Relaxed surfaces of CsCu3Co4Mn2O12 (C2/m)

Miller indices refer to the conventional cell with roughly a = 4.9 Å, b = 8.5 Å, c = 25.5 Å, beta = 90.1°. A slab's termination, or an adsorbate's site, needn't be the most stable one. Unless it was free, the lattice is the bulk crystal's, which may come from another functional.

A (001) slab (16 Co, 4 Cs, 12 Cu, 8 Mn and 48 O atoms, net moment 24 μB), relaxed in r2SCAN+U with the first 62 atoms held:
88
Lattice="4.9108 0 0 0 8.5043 0 0 0 41.9637" pbc="T T F"
O 3.281 0 12.733
O 0.82 1.421 12.734
O 3.276 2.831 12.734
O 0.826 4.252 12.733
O 3.276 5.673 12.734
O 0.82 7.084 12.734
Cu 3.283 0 14.589
Cu 0.816 1.424 14.59
Cu 3.272 2.828 14.59
Cu 0.828 4.252 14.589
Cu 3.272 5.677 14.59
Cu 0.816 7.08 14.59
O 3.275 0 16.445
O 0.818 1.418 16.446
O 3.274 2.834 16.446
O 0.819 4.252 16.445
O 3.274 5.67 16.446
O 0.818 7.086 16.446
Co 0 0 17.42
Co 2.455 1.417 17.42
Co 0 2.835 17.42
Co 2.455 4.252 17.42
Co 0 5.67 17.42
Co 2.455 7.087 17.42
O 1.636 0 18.395
O 4.093 1.418 18.395
O 1.637 2.834 18.395
O 4.092 4.252 18.395
O 1.637 5.67 18.395
O 4.093 7.086 18.395
Cu 1.628 0 20.252
Cu 4.094 1.424 20.251
Cu 1.639 2.828 20.251
Cu 4.083 4.252 20.252
Cu 1.639 5.677 20.251
Cu 4.094 7.08 20.251
O 1.63 0 22.108
O 4.091 1.421 22.106
O 1.635 2.831 22.106
O 4.085 4.252 22.108
O 1.635 5.673 22.106
O 4.091 7.084 22.106
Co 0.815 1.419 23.107
Co 3.27 2.834 23.107
Co 3.27 5.671 23.107
Co 0.815 7.086 23.107
Mn 3.271 0 23.154
Mn 0.815 4.252 23.154
O 4.896 0 24.07
O 2.457 1.411 24.074
O 0.001 2.842 24.074
O 2.44 4.252 24.07
O 0.001 5.663 24.074
O 2.457 7.094 24.074
Cs 1.515 0 26.651
Cs 3.97 4.252 26.651
O 3.266 0 29.231
O 0.824 1.427 29.233
O 3.279 2.825 29.233
O 0.81 4.252 29.231
O 3.279 5.679 29.233
O 0.824 7.078 29.233
Cs 3.382 0 8.491
O 0.025 0 10.772
O 2.456 1.402 10.768
O 4.907 2.833 10.766
O 2.46 4.252 10.768
O 4.907 5.672 10.766
O 2.456 7.102 10.768
Mn 1.644 0 11.711
Co 4.1 1.426 11.741
Co 1.638 2.841 11.727
Mn 4.091 4.252 11.661
Co 1.638 5.663 11.727
Co 4.1 7.078 11.741
Co 0.004 0 30.22
Mn 2.462 1.409 30.226
Mn 4.907 2.823 30.199
Co 2.455 4.252 30.204
Mn 4.907 5.681 30.199
Mn 2.462 7.096 30.226
O 1.65 0 31.188
O 4.093 1.432 31.191
O 1.632 2.831 31.192
O 4.1 4.252 31.202
O 1.632 5.673 31.192
O 4.093 7.072 31.191
Cs 0.919 4.252 33.474

A (110) slab (24 Co, 6 Cs, 18 Cu, 12 Mn and 72 O atoms, net moment 36 μB), relaxed in r2SCAN+U with the first 58 atoms held:
132
Lattice="4.9102 0 0 0.0013 25.5837 0 0 0 29.1532" pbc="T T F"
Co 0 0 12.444
O 3.273 0.975 12.444
Cu 3.268 2.831 12.449
O 3.27 4.686 12.444
Co 1.636 5.687 12.44
O 4.903 6.649 12.43
O 1.647 11.812 12.443
Co 0.001 12.792 12.444
O 3.264 13.772 12.445
Co 3.276 19.897 12.449
O 1.642 20.898 12.444
Cu 1.643 22.753 12.439
O 1.638 24.609 12.444
O 0.009 18.934 12.458
Cs 0.758 9.231 13.755
Co 2.455 0 13.862
O 0.818 0.975 13.861
Cu 0.814 2.831 13.853
O 0.815 4.687 13.855
Co 4.089 5.687 13.858
O 2.45 6.654 13.866
O 4.086 11.812 13.87
Mn 2.457 12.792 13.861
O 0.824 13.774 13.87
O 2.45 18.93 13.865
Mn 0.821 19.85 13.865
O 4.091 20.898 13.865
Cu 4.086 22.753 13.864
O 4.093 24.609 13.862
Co 0 0 15.279
O 3.274 0.975 15.279
Cu 3.281 2.831 15.277
O 3.276 4.686 15.276
Mn 1.636 5.734 15.276
O 0.007 6.654 15.276
O 1.633 11.81 15.271
Mn 4.91 12.792 15.28
O 3.281 13.772 15.271
O 0.007 18.93 15.275
Co 3.278 19.897 15.283
O 1.642 20.897 15.286
Cu 1.643 22.753 15.288
O 1.639 24.609 15.28
Cs 1.699 16.354 15.386
Co 2.456 0 16.697
O 0.819 0.975 16.697
Cu 0.814 2.831 16.702
O 0.815 4.686 16.697
Co 4.092 5.687 16.692
O 2.448 6.65 16.683
O 4.103 11.812 16.695
Co 2.456 12.792 16.697
O 0.81 13.772 16.698
O 2.465 18.935 16.711
Co 0.821 19.897 16.701
O 4.098 20.898 16.697
Cu 4.099 22.753 16.692
O 4.094 24.609 16.697
O 3.971 11.859 8.224
O 0.932 13.688 8.22
Co 2.449 12.806 8.337
Mn 0.004 12.779 9.528
O 3.373 0.996 9.631
O 3.171 4.658 9.636
O 0.101 6.6 9.621
Cs 3.537 9.286 9.587
O 1.617 11.74 9.632
O 4.797 19.024 9.592
O 1.729 20.948 9.634
O 1.53 24.598 9.631
Co 4.909 0.006 9.704
Co 1.623 5.677 9.743
O 3.319 13.811 9.656
Mn 3.274 19.89 9.739
Cu 3.27 2.823 9.775
Cu 1.614 22.769 9.769
Cs 4.35 16.363 10.939
Co 2.454 0.002 10.986
O 0.848 0.987 11.047
O 0.789 4.661 11.049
Mn 4.085 5.713 10.97
O 2.498 6.692 11.037
O 4.087 11.807 11.031
Mn 2.46 12.785 11.046
O 0.838 13.744 11.015
O 2.409 18.902 11.039
Co 0.822 19.918 10.992
O 4.063 24.604 11.046
Cu 0.832 2.822 11.071
O 4.136 20.944 11.079
Cu 4.117 22.771 11.102
Co 0.001 -0.001 18.101
O 3.276 0.968 18.112
Cu 3.274 2.827 18.099
O 3.275 4.682 18.088
Co 1.641 5.68 18.094
O 0.003 6.624 18.13
Cs 3.41 9.19 18.133
O 1.593 11.771 18.11
O 3.309 13.84 18.102
O 4.899 18.942 18.124
Mn 3.272 19.848 18.107
O 1.646 20.895 18.107
Cu 1.637 22.753 18.113
O 1.637 24.613 18.11
Mn 4.907 12.805 18.166
Mn 2.449 12.807 19.361
O 0.85 0.981 19.505
Cu 0.846 2.817 19.489
O 0.806 4.651 19.496
O 2.508 6.669 19.494
O 3.975 11.889 19.522
O 0.926 13.752 19.515
O 2.419 18.889 19.505
O 4.126 20.938 19.501
Cu 4.09 22.764 19.507
O 4.066 24.597 19.506
Mn 4.091 5.69 19.594
Cs 4.502 16.46 19.602
Co 0.828 19.927 19.584
Co 2.457 25.58 19.568
Cu 3.273 2.812 20.774
Co 1.627 5.69 20.807
Co 3.297 19.915 20.845
Cu 1.642 22.756 20.751
Co 0.003 25.581 20.847
O 3.378 0.984 20.922
O 3.174 4.639 20.914
O 0.099 6.562 20.932
O 1.74 20.946 20.914
O 1.535 24.584 20.917
O 4.802 19.051 20.967

A (110) slab (24 Co, 6 Cs, 18 Cu, 12 Mn and 72 O atoms, net moment 36 μB), relaxed in r2SCAN+U with the first 44 atoms held:
132
Lattice="4.9102 0 0 0.0013 25.5837 0 0 0 27.8408" pbc="T T F"
O 4.903 6.649 12.443
Co 0 0 12.456
O 3.273 0.975 12.457
Cu 3.268 2.831 12.462
O 3.27 4.686 12.456
Co 1.636 5.687 12.452
O 1.647 11.812 12.455
Co 0.001 12.792 12.456
O 3.264 13.772 12.458
O 0.009 18.934 12.47
Co 3.276 19.897 12.461
O 1.642 20.898 12.457
Cu 1.643 22.753 12.451
O 1.638 24.609 12.456
Cs 0.758 9.231 13.768
Co 2.455 0 13.874
O 0.818 0.975 13.873
Cu 0.814 2.831 13.866
O 0.815 4.687 13.867
Co 4.089 5.687 13.871
O 2.45 6.654 13.878
O 4.086 11.812 13.882
Mn 2.457 12.792 13.873
O 0.824 13.774 13.882
O 2.45 18.93 13.877
Mn 0.821 19.85 13.877
O 4.091 20.898 13.878
Cu 4.086 22.753 13.876
O 4.093 24.609 13.874
Co 0 0 15.292
O 3.274 0.975 15.291
Cu 3.281 2.831 15.29
O 3.276 4.686 15.288
Mn 1.636 5.734 15.288
O 0.007 6.654 15.289
O 1.633 11.81 15.284
Mn 4.91 12.792 15.292
O 3.281 13.772 15.284
O 0.007 18.93 15.288
Co 3.278 19.897 15.295
O 1.642 20.897 15.298
Cu 1.643 22.753 15.3
O 1.639 24.609 15.292
Cs 1.699 16.354 15.398
O 0.921 0.994 8.235
O 0.729 4.623 8.242
O 2.573 6.513 8.186
O 3.942 11.858 8.239
O 0.921 13.641 8.172
O 2.364 19.03 8.219
O 4.196 20.948 8.239
O 3.992 24.6 8.231
Co 4.076 5.655 8.303
Co 0.836 19.899 8.34
Co 2.457 25.58 8.304
Cu 0.818 2.819 8.415
Co 2.424 12.816 8.352
Cu 4.097 22.772 8.374
Cs 3.175 9.169 9.453
Co 0.001 0.002 9.586
O 3.301 0.984 9.644
Cu 3.282 2.814 9.642
Co 1.637 5.648 9.57
O 0.046 6.675 9.645
O 1.606 11.758 9.632
Mn 4.886 12.754 9.56
Mn 3.279 19.895 9.558
O 3.249 4.635 9.655
O 3.312 13.801 9.671
O 4.867 18.926 9.654
O 1.654 20.934 9.659
Cu 1.613 22.767 9.665
O 1.607 24.602 9.65
Cs 4.162 16.377 10.935
O 0.82 0.97 11.044
Cu 0.822 2.829 11.049
Mn 4.097 5.733 11.045
O 2.472 6.638 11.024
O 4.081 11.803 11.04
O 0.832 13.745 11.016
O 2.46 18.957 11.023
O 4.091 24.616 11.042
Co 2.454 0.001 11.052
O 0.815 4.684 11.052
Mn 2.452 12.789 11.069
Co 0.82 19.904 11.057
O 4.095 20.902 11.068
Cu 4.094 22.756 11.053
Co 2.457 -0.001 16.695
O 0.821 0.969 16.709
Cu 0.814 2.83 16.719
O 0.816 4.691 16.705
Co 4.099 5.688 16.69
O 2.456 6.64 16.705
O 4.086 11.835 16.716
Co 2.444 12.805 16.69
O 0.803 13.783 16.697
O 2.468 18.944 16.737
Co 0.825 19.893 16.691
O 4.102 20.891 16.707
Cu 4.099 22.753 16.697
O 4.094 24.611 16.707
Cu 3.254 2.814 18.049
O 3.305 0.98 18.098
O 3.239 4.64 18.069
O 0.06 6.685 18.103
Cs 3.229 9.229 18.061
O 1.558 11.783 18.103
O 3.298 13.875 18.076
O 4.877 18.894 18.107
O 1.674 20.923 18.095
Cu 1.63 22.762 18.077
O 1.611 24.596 18.099
Co 0.003 -0.002 18.163
Co 1.644 5.669 18.16
Mn 4.889 12.828 18.177
Mn 3.288 19.875 18.181
Cu 0.847 2.819 19.383
Mn 4.102 5.699 19.406
Mn 2.423 12.836 19.388
Cs 4.133 16.339 19.397
Co 0.845 19.909 19.401
Cu 4.103 22.762 19.375
Co 2.459 25.581 19.44
O 0.929 0.989 19.517
O 0.737 4.642 19.524
O 2.586 6.586 19.541
O 3.956 11.902 19.517
O 0.899 13.826 19.493
O 2.364 18.971 19.527
O 4.21 20.926 19.518
O 3.994 24.589 19.52

A (110) slab (24 Co, 6 Cs, 18 Cu, 12 Mn and 72 O atoms, net moment 35.5 μB), relaxed in r2SCAN+U with the first 44 atoms held:
132
Lattice="4.9102 0 0 0.0013 25.5837 0 0 0 27.8408" pbc="T T F"
O 4.903 6.649 12.443
Co 0 0 12.456
O 3.273 0.975 12.457
Cu 3.268 2.831 12.462
O 3.27 4.686 12.456
Co 1.636 5.687 12.452
O 1.647 11.812 12.455
Co 0.001 12.792 12.456
O 3.264 13.772 12.458
O 0.009 18.934 12.47
Co 3.276 19.897 12.461
O 1.642 20.898 12.457
Cu 1.643 22.753 12.451
O 1.638 24.609 12.456
Cs 0.758 9.231 13.768
Co 2.455 0 13.874
O 0.818 0.975 13.873
Cu 0.814 2.831 13.866
O 0.815 4.687 13.867
Co 4.089 5.687 13.871
O 2.45 6.654 13.878
O 4.086 11.812 13.882
Mn 2.457 12.792 13.873
O 0.824 13.774 13.882
O 2.45 18.93 13.877
Mn 0.821 19.85 13.877
O 4.091 20.898 13.878
Cu 4.086 22.753 13.876
O 4.093 24.609 13.874
Co 0 0 15.292
O 3.274 0.975 15.291
Cu 3.281 2.831 15.29
O 3.276 4.686 15.288
Mn 1.636 5.734 15.288
O 0.007 6.654 15.289
O 1.633 11.81 15.284
Mn 4.91 12.792 15.292
O 3.281 13.772 15.284
O 0.007 18.93 15.288
Co 3.278 19.897 15.295
O 1.642 20.897 15.298
Cu 1.643 22.753 15.3
O 1.639 24.609 15.292
Cs 1.699 16.354 15.398
O 0.919 0.999 8.236
O 0.734 4.639 8.199
O 2.634 6.533 8.213
O 3.939 11.876 8.187
O 0.935 13.678 8.192
O 2.363 19.034 8.217
O 4.195 20.951 8.24
O 3.989 24.6 8.23
Co 2.453 0.002 8.305
Co 4.147 5.698 8.293
Co 2.45 12.817 8.276
Co 0.835 19.9 8.34
Cu 0.813 2.829 8.4
Cu 4.095 22.774 8.379
Cs 3.212 9.225 9.498
Co 4.909 0.003 9.585
O 3.298 0.98 9.648
Co 1.661 5.658 9.57
Mn 4.907 12.779 9.557
Mn 3.278 19.896 9.559
O 1.607 24.602 9.648
Cu 3.257 2.807 9.679
O 3.246 4.62 9.689
O 0.058 6.705 9.658
O 1.588 11.742 9.683
O 3.316 13.818 9.696
O 4.866 18.927 9.654
O 1.653 20.936 9.659
Cu 1.612 22.767 9.663
Cs 4.155 16.366 10.942
O 0.82 0.971 11.043
Cu 0.824 2.831 11.039
O 0.817 4.69 11.04
Mn 4.097 5.725 11.044
O 2.474 6.636 11.023
O 4.084 11.813 11.027
O 0.824 13.747 11.016
O 2.459 18.959 11.023
O 4.091 24.615 11.042
Co 2.454 -0.001 11.052
Mn 2.454 12.785 11.052
Co 0.819 19.904 11.057
O 4.095 20.903 11.069
Cu 4.094 22.756 11.055
Co 2.457 -0.001 16.695
O 0.821 0.969 16.709
Cu 0.814 2.83 16.719
O 0.816 4.691 16.704
Co 4.099 5.687 16.691
O 2.456 6.64 16.704
O 4.086 11.835 16.722
Co 2.443 12.805 16.687
O 0.803 13.783 16.702
O 2.469 18.944 16.738
Co 0.825 19.894 16.691
O 4.102 20.891 16.707
Cu 4.1 22.753 16.697
O 4.094 24.612 16.707
Cu 3.254 2.815 18.048
O 3.305 0.98 18.098
O 3.239 4.64 18.068
O 0.06 6.687 18.101
Cs 3.23 9.22 18.055
O 1.56 11.785 18.107
O 3.296 13.873 18.08
O 4.877 18.894 18.108
O 1.675 20.923 18.095
Cu 1.63 22.763 18.078
O 1.611 24.597 18.099
Co 0.003 -0.001 18.163
Co 1.644 5.67 18.16
Mn 4.889 12.828 18.175
Mn 3.289 19.876 18.181
Co 2.458 -0.001 19.44
Cu 0.848 2.821 19.382
Mn 4.103 5.702 19.411
Mn 2.423 12.836 19.381
Cs 4.136 16.344 19.4
Co 0.846 19.91 19.401
Cu 4.103 22.763 19.376
O 0.929 0.99 19.516
O 0.739 4.642 19.525
O 2.584 6.59 19.54
O 3.954 11.909 19.525
O 0.902 13.823 19.5
O 2.365 18.972 19.528
O 4.21 20.927 19.518
O 3.995 24.59 19.52

A (11-1) slab (24 Co, 6 Cs, 18 Cu, 12 Mn and 72 O atoms, net moment 32.8 μB), relaxed in r2SCAN+U with the first 53 atoms held:
132
Lattice="4.9102 0 0 -2.4532 25.9351 0 0 0 29.758" pbc="T T F"
Co 4.092 6.307 12.552
O 3.28 14.519 12.637
Cu -0.811 23.609 12.563
O 0.815 5.32 12.72
Mn 0.003 13.549 12.789
O -0.812 21.778 12.866
Cu 0.814 3.491 13.03
O 1.632 12.584 12.958
Co 0.824 20.791 13.026
O 2.463 19.836 13.178
O 0.819 1.659 13.329
Cs 3.213 10.018 13.269
Co 2.456 0.698 13.489
O 1.64 25.671 13.649
Cs -0.755 17.312 13.709
O -0.004 7.495 13.8
Cu 1.644 23.84 13.948
Co 1.635 6.539 13.952
O 0.826 14.747 14.02
O 3.271 5.553 14.112
Mn 2.456 13.782 14.189
O -0.821 12.812 14.341
O 1.643 22.01 14.258
Cu 3.27 3.722 14.415
Co -1.633 21.024 14.426
O 0.01 20.076 14.593
O 3.274 1.892 14.727
Co 0.001 0.93 14.887
O -0.816 25.904 15.047
O 2.463 7.726 15.192
Mn 4.091 6.818 15.342
O 3.265 14.981 15.427
Cu -0.823 24.073 15.353
O 0.822 5.785 15.514
Co 0.002 14.014 15.587
O 1.649 13.047 15.746
O -0.818 22.243 15.659
Cu 0.827 3.955 15.82
Mn 0.823 21.21 15.831
O 2.451 20.302 15.981
O 0.82 2.124 16.126
Co 2.456 1.163 16.286
O 4.093 0.201 16.446
O -0.006 7.952 16.58
Co 1.637 7.004 16.747
O 0.825 15.216 16.832
Cu 1.644 24.306 16.758
O 3.271 6.018 16.915
Mn 2.459 14.247 16.984
O 1.643 22.475 17.061
Cu 3.27 4.189 17.225
O -0.822 13.282 17.153
Co -1.631 21.489 17.221
O 0.114 6.467 8.213
Co 1.617 5.633 8.471
O 0.949 13.866 8.498
O 3.173 4.6 8.565
O -0.906 11.964 8.748
Mn 2.47 12.919 8.744
Cu 3.271 2.84 9.021
O 3.378 1.006 9.164
Cs 0.399 9.277 9.18
Co -0.002 0.037 9.394
O -0.921 24.979 9.474
O 2.496 6.857 9.63
Co 4.086 5.819 9.715
Cs 1.63 16.571 9.743
Mn 0.012 13.098 9.936
O 3.338 14.153 9.866
Cu -0.821 23.202 9.924
O 0.789 4.834 9.96
O -0.722 21.37 10.089
O 1.596 12.074 10.173
Cu 0.824 3.03 10.257
O 2.347 19.449 10.376
Co 0.823 20.39 10.362
O 0.848 1.219 10.56
Co 2.455 0.238 10.656
O 1.608 25.21 10.875
O 0.015 7.023 10.998
Mn 1.642 6.134 11.161
O 0.822 14.286 11.244
Cu 1.626 23.405 11.205
O 3.266 5.097 11.328
Co 2.463 13.322 11.41
O -0.807 12.361 11.537
O 1.67 21.586 11.489
Cu 3.276 3.262 11.626
Mn -1.634 20.529 11.579
O -0.044 19.573 11.786
O 3.276 1.427 11.936
Co 0 0.471 12.104
O -0.817 25.444 12.248
O 2.451 7.263 12.395
O 0.01 20.535 17.361
O 3.277 2.351 17.524
Cs 0.583 10.721 17.625
Co 0.003 1.387 17.671
O 1.637 0.433 17.837
O 2.504 8.211 17.982
Cu -0.812 24.531 18.133
Co 4.091 7.217 18.189
O 3.321 15.475 18.18
Cs 1.534 18.06 18.214
O 0.779 6.192 18.271
Mn 0.004 14.464 18.444
O -0.812 22.704 18.434
Cu 0.797 4.383 18.548
O 1.592 13.413 18.461
Co 0.82 21.72 18.603
O 2.463 20.797 18.785
O 0.851 2.582 18.898
Co 2.46 1.622 19.118
O 4.066 0.638 19.214
Mn 1.638 7.444 19.418
O 0.118 8.321 19.429
Cu 1.619 24.759 19.51
O 3.184 6.417 19.693
Co 2.466 14.605 19.728
O 0.966 15.53 19.69
O 1.66 22.954 19.822
Cu 3.301 4.597 19.86
O -0.934 13.748 19.918
O -0.038 20.958 20.127
Mn -1.621 21.927 20.084
O 3.386 2.816 20.294
Co 0.006 1.822 20.382
O 1.54 0.856 20.609
Cu -0.804 24.961 20.757
O -0.708 23.189 21.212
Co 0.837 22.123 21.279
O 2.368 21.302 21.547

A (111) slab (24 Co, 6 Cs, 18 Cu, 12 Mn and 72 O atoms, net moment 38.8 μB), relaxed in r2SCAN+U with the first 64 atoms held:
132
Lattice="4.9102 0 0 -2.4545 25.9344 0 0 0 30.8944" pbc="T T F"
Mn 0.001 13.083 12.537
O -0.814 21.312 12.469
O 0.82 4.855 12.604
O 3.278 14.051 12.707
Mn 4.09 5.889 12.776
Cu -0.813 23.143 12.768
O 2.461 6.797 12.927
O -0.817 24.973 13.077
Co 0 0 13.237
O 3.273 0.962 13.397
O -0.006 19.138 13.547
Cu 3.268 2.792 13.706
Mn -1.634 20.045 13.699
O -0.823 11.884 13.767
Mn 2.454 12.851 13.937
O 1.636 21.079 13.871
O 3.27 4.623 14.005
O 0.825 13.819 14.089
Co 1.636 5.61 14.165
Cu 1.63 22.909 14.173
O -0.008 6.562 14.314
O 1.637 24.74 14.476
Cs -0.756 16.347 14.625
Co 0.001 25.702 14.636
O 0.818 0.73 14.795
O 2.461 18.907 14.939
Cu 0.814 2.562 15.092
Co 0.822 19.86 15.105
O 1.647 11.652 15.173
Co 0.001 12.619 15.335
O -0.814 20.845 15.272
O 0.815 4.392 15.397
O 3.264 13.585 15.497
Co 4.089 5.378 15.565
Cu -0.813 22.675 15.578
O 2.45 6.331 15.731
O -0.817 24.508 15.875
Cs 0.758 8.891 16.044
Co 2.456 25.47 16.034
O 3.274 0.497 16.194
O 0.009 18.676 16.356
Cu 3.281 2.328 16.496
Co -1.635 19.627 16.504
O -0.824 11.419 16.58
Mn 2.457 12.386 16.732
O 1.642 20.615 16.664
O 3.276 4.158 16.799
O 0.824 13.354 16.902
Mn 1.636 5.192 16.971
Cu 1.643 22.446 16.963
O 0.007 6.1 17.122
O 1.638 24.276 17.272
Co 0.001 25.237 17.432
O 0.819 0.265 17.593
O 2.45 18.441 17.743
Cu 0.814 2.095 17.902
Mn 0.821 19.348 17.894
O 1.633 11.187 17.963
Mn 0 12.154 18.132
O -0.819 20.382 18.066
O 0.815 3.926 18.201
O 3.281 13.122 18.284
Co 4.092 4.913 18.36
Cu -0.824 22.212 18.369
O -0.899 12.842 8.181
Mn 2.485 13.641 8.536
O 0.978 14.616 8.502
O 2.326 19.901 9.365
O 1.626 12.494 9.617
Mn 0.807 20.766 9.631
Mn 0.024 13.513 9.678
O -0.743 21.826 9.7
O 3.312 14.501 9.892
Cu -0.85 23.6 10.139
O -0.927 25.43 10.302
Cs 1.692 17.101 10.357
Co -0.002 0.463 10.539
O 3.374 1.455 10.631
O -0.059 19.571 10.764
Co -1.644 20.585 10.874
O -0.806 12.342 10.987
Cu 3.279 3.237 11.071
O 1.673 21.585 11.139
O 3.185 5.068 11.244
Co 2.462 13.295 11.175
O 0.817 14.26 11.286
Co 1.622 6.05 11.472
Cu 1.658 23.383 11.451
O 0.094 6.993 11.569
O 1.606 25.202 11.696
Co 2.453 0.246 11.8
Cs 3.363 9.598 11.769
O 0.847 1.212 12.026
O 2.455 19.385 12.152
Cu 0.84 3.027 12.334
Co 0.812 20.324 12.32
O 1.637 12.103 12.386
O 2.449 5.879 18.502
O -0.819 24.051 18.67
Co 2.457 25.011 18.818
Cs 1.716 15.66 18.854
O 3.276 0.033 18.985
O -0.051 18.159 19.097
Cu 3.272 1.87 19.28
O -0.913 10.983 19.309
Co 2.451 11.936 19.422
Co -1.654 19.179 19.352
O 1.672 20.224 19.404
O 3.272 3.706 19.577
O 0.916 12.841 19.628
Co 1.641 4.692 19.74
Cu 1.653 22.015 19.709
O 0.002 5.624 19.923
O 1.61 23.816 20.044
Cs 3.447 8.162 20.161
Co 0.001 24.774 20.265
O -1.605 25.759 20.362
Cu 0.843 1.64 20.648
O 2.282 18.095 20.551
Co 0.771 18.939 20.607
O -0.731 19.968 20.872
O 0.805 3.454 20.958
Cu -0.814 21.788 20.975
Mn 4.089 4.464 21.222
O 2.51 5.456 21.275
O -0.922 23.571 21.433
Co 2.457 24.568 21.526
O 0.924 25.536 21.761
Cu 3.274 1.431 21.916
O 3.172 3.217 22.35
Co 1.628 4.273 22.415
O 0.1 5.117 22.678

A (11-1) slab (24 Co, 6 Cs, 18 Cu, 12 Mn and 72 O atoms, net moment 39.2 μB), relaxed in r2SCAN+U with the first 53 atoms held:
132
Lattice="4.9102 0 0 -2.4532 25.9351 0 0 0 29.7548" pbc="T T F"
Mn 1.636 6.121 12.536
Cu 1.632 23.376 12.547
O 0.81 14.283 12.621
O 3.276 5.087 12.707
Co 2.456 13.316 12.78
O -0.807 12.35 12.939
O 1.637 21.546 12.853
Cu 3.281 3.257 13.013
Mn -1.633 20.512 13.024
O -0.004 19.604 13.175
O 3.274 1.427 13.319
Co 0 0.465 13.479
O -0.816 25.439 13.64
O 2.448 7.255 13.774
Co 4.092 6.307 13.94
O 3.28 14.519 14.025
Cu -0.811 23.609 13.952
O 0.815 5.32 14.109
Mn 0.003 13.549 14.178
O 1.632 12.584 14.347
O -0.812 21.778 14.254
Cu 0.814 3.491 14.418
Co 0.824 20.791 14.415
O 2.463 19.836 14.566
O 0.819 1.659 14.718
Cs 3.213 10.018 14.657
Co 2.456 0.698 14.877
O 1.64 25.671 15.037
Cs -0.755 17.312 15.098
O -0.004 7.495 15.189
Co 1.635 6.539 15.34
Cu 1.644 23.84 15.337
O 0.826 14.747 15.408
O 3.271 5.553 15.501
Mn 2.456 13.782 15.577
O 1.643 22.01 15.646
O -0.821 12.812 15.73
Cu 3.27 3.722 15.803
Co -1.633 21.024 15.814
O 0.01 20.076 15.981
O 3.274 1.892 16.115
Co 0.001 0.93 16.276
O -0.816 25.904 16.436
O 2.463 7.726 16.58
Mn 4.091 6.818 16.731
Cu -0.823 24.073 16.742
O 3.265 14.981 16.816
O 0.822 5.785 16.902
Co 0.002 14.014 16.975
O -0.818 22.243 17.048
O 1.649 13.047 17.134
Cu 0.827 3.955 17.208
Mn 0.823 21.21 17.219
O 2.549 6.212 8.179
O 0.7 4.344 8.545
Mn 4.071 5.423 8.486
Cu 0.83 2.568 8.977
O 0.928 0.741 9.147
Co 0.007 25.707 9.388
O 1.539 24.713 9.484
O 0.042 6.585 9.603
Co 1.625 5.575 9.712
O 0.93 13.803 9.861
Cu 1.651 22.928 9.934
O 3.23 4.586 9.97
O 1.734 21.104 10.041
Mn 2.464 12.899 10.132
O -0.922 11.924 10.158
Cu 3.25 2.784 10.29
Co -1.666 20.088 10.323
O -0.157 19.222 10.379
O 3.304 0.968 10.547
Cs 0.629 9.316 10.499
Co -2.451 25.924 10.647
Cs 1.286 16.656 10.934
O -0.842 24.968 10.874
O 2.448 6.788 10.981
Co 4.089 5.845 11.162
O 3.326 14.128 11.239
Cu -0.799 23.167 11.203
O 0.808 4.861 11.314
Mn 0.001 13.075 11.326
O -0.777 21.376 11.511
Cu 0.811 3.021 11.604
O 1.596 12.064 11.566
Co 0.807 20.332 11.568
O 2.411 19.315 11.832
O 0.82 1.189 11.922
Co 2.457 0.233 12.094
O 1.638 25.211 12.245
O 0.004 7.035 12.385
O 2.451 20.298 17.374
O 0.821 2.121 17.509
Co 2.455 1.166 17.661
O 4.091 0.21 17.834
O 0.033 7.984 17.945
Co 1.629 6.997 18.189
O 0.835 15.199 18.236
Cu 1.645 24.315 18.151
O 3.236 5.98 18.276
Mn 2.462 14.234 18.347
O 1.646 22.476 18.439
O -0.828 13.273 18.532
Cu 3.274 4.179 18.582
Co -1.635 21.489 18.587
O 0.004 20.559 18.777
O 3.302 2.37 18.881
Cs 0.969 10.663 18.94
Co -0.001 1.411 19.108
O 1.607 0.432 19.209
Co 4.058 7.21 19.437
O 2.562 8.1 19.411
Cs 1.473 17.995 19.445
Cu -0.8 24.554 19.474
O 3.314 15.456 19.614
O 0.711 6.214 19.676
Cu 0.814 4.4 19.817
Mn 0.009 14.446 19.84
O -0.78 22.749 19.791
O 1.609 13.419 19.884
Co 0.832 21.768 20.04
O 2.414 20.76 20.154
O 0.921 2.619 20.271
Co 2.453 1.628 20.369
O 3.985 0.66 20.607
Cu 1.632 24.77 20.781
Co 2.476 14.599 21.03
O 0.949 15.529 21.047
Mn -1.61 21.911 21.25
O 1.765 22.992 21.208
O -0.913 13.764 21.314
O -0.095 21.144 21.584
